Relaxed structures: F-43m ZnTe(110) on Fm-3m GeTe(100)

2 cells of ZnTe(110) on 3 of GeTe(100), with [1-10] along [011]; the film is strained by +3.6% and −2.3% in the plane and −0.9% along its normal. The learned potential PET-MAD placed the film on the substrate, for up to three pairs of terminations. DFT then relaxed up to 6 Å on each side of the interface, with the rest of the substrate held and the rest of the film rigid, and the same atoms of each slab alone.

The interface (24 Ge, 42 Te and 18 Zn atoms), relaxed in r2SCAN+rVV10:
84
Lattice="4.2036 0 0 0 12.6107 0 0 0 56" pbc="T T F"
Te 0.001 4.084 7.587
Te 0.001 8.288 7.587
Te 0.001 12.491 7.587
Ge 2.103 2.268 7.759
Ge 2.103 6.472 7.759
Ge 2.103 10.676 7.759
Ge 4.2 0.091 10.421
Ge 4.2 4.295 10.421
Ge 4.2 8.499 10.421
Te 2.103 2.001 10.541
Te 2.103 6.205 10.541
Te 2.103 10.408 10.541
Te 0 0 13.563
Ge 2.102 2.102 13.563
Te 0 4.204 13.563
Ge 2.102 6.305 13.563
Te 0 8.407 13.563
Ge 2.102 10.509 13.563
Ge 0 0 16.536
Te 2.102 2.102 16.536
Ge 0 4.204 16.536
Te 2.102 6.305 16.536
Ge 0 8.407 16.536
Te 2.102 10.509 16.536
Te 0 0 19.508
Ge 2.102 2.102 19.508
Te 0 4.204 19.508
Ge 2.102 6.305 19.508
Te 0 8.407 19.508
Ge 2.102 10.509 19.508
Ge 0 0 22.48
Te 2.102 2.102 22.48
Ge 0 4.204 22.48
Te 2.102 6.305 22.48
Ge 0 8.407 22.48
Te 2.102 10.509 22.48
Ge 2.103 10.636 25.34
Ge 2.103 6.478 25.385
Te 4.203 12.561 25.413
Ge 2.103 2.181 25.544
Te 4.203 4.158 25.469
Te 4.203 8.377 25.452
Ge 0.001 4.312 28.219
Te 2.102 2.077 28.324
Ge 0 0.253 28.415
Te 2.103 6.152 28.413
Ge 0.001 8.57 28.724
Te 2.103 10.447 28.933
Zn 2.102 6.056 31.181
Te 0.001 0.687 31.268
Zn 2.103 11.741 31.312
Te 0.001 7.574 31.382
Te 2.103 4.155 33.077
Zn 0.001 2.546 33.168
Te 2.103 10.404 33.539
Zn 0.001 8.902 33.623
Te 0.002 1.073 35.414
Zn 2.103 5.581 35.366
Te 0.002 7.162 35.538
Zn 2.103 12.105 35.52
Zn 0.003 2.543 37.59
Te 2.103 4.133 37.59
Zn 0.003 8.848 37.59
Te 2.103 10.438 37.59
Te 0.002 0.98 39.721
Zn 2.104 5.695 39.721
Te 0.002 7.285 39.721
Zn 2.104 12.001 39.721
Zn 0.003 2.543 41.853
Te 2.103 4.133 41.853
Zn 0.003 8.848 41.853
Te 2.103 10.438 41.853
Te 0.001 0.995 43.993
Zn 2.104 5.705 43.956
Te 0.001 7.3 43.993
Zn 2.104 12.011 43.956
Te 2.099 4.121 46.081
Te 2.099 10.426 46.081
Zn 0 2.524 46.184
Zn 0 8.829 46.184
Zn 2.095 6.158 47.662
Zn 2.095 12.463 47.662
Te 4.198 1.118 48.404
Te 4.198 7.423 48.404

The strained slab of F-43m ZnTe(110) alone (18 Te and 18 Zn atoms), relaxed in r2SCAN+rVV10:
36
Lattice="4.2036 0 0 0 12.6107 0 0 0 30.72" pbc="T T F"
Te 4.202 1.11 6.677
Te 4.198 7.417 6.679
Zn 2.094 6.152 7.418
Zn 2.098 12.458 7.419
Zn 4.203 2.518 8.898
Zn 0.002 8.821 8.9
Te 2.099 4.114 9
Te 2.102 10.418 9.001
Te 0.001 0.987 11.086
Zn 2.106 5.696 11.126
Te 0.004 7.291 11.088
Zn 2.104 12.002 11.126
Zn 0.004 2.531 13.228
Te 2.105 4.121 13.228
Zn 0.004 8.836 13.228
Te 2.105 10.426 13.228
Te 0.003 0.968 15.36
Zn 2.106 5.683 15.36
Te 0.003 7.273 15.36
Zn 2.106 11.989 15.36
Zn 0.004 2.531 17.492
Te 2.105 4.121 17.492
Zn 0.004 8.836 17.492
Te 2.105 10.426 17.492
Te 0.003 0.983 19.632
Zn 2.105 5.693 19.595
Te 0.003 7.288 19.632
Zn 2.105 11.999 19.595
Te 2.101 4.109 21.72
Te 2.101 10.414 21.72
Zn 0.001 2.512 21.823
Zn 0.001 8.817 21.823
Zn 2.097 6.146 23.301
Zn 2.097 12.451 23.301
Te 4.2 1.106 24.043
Te 4.2 7.411 24.043
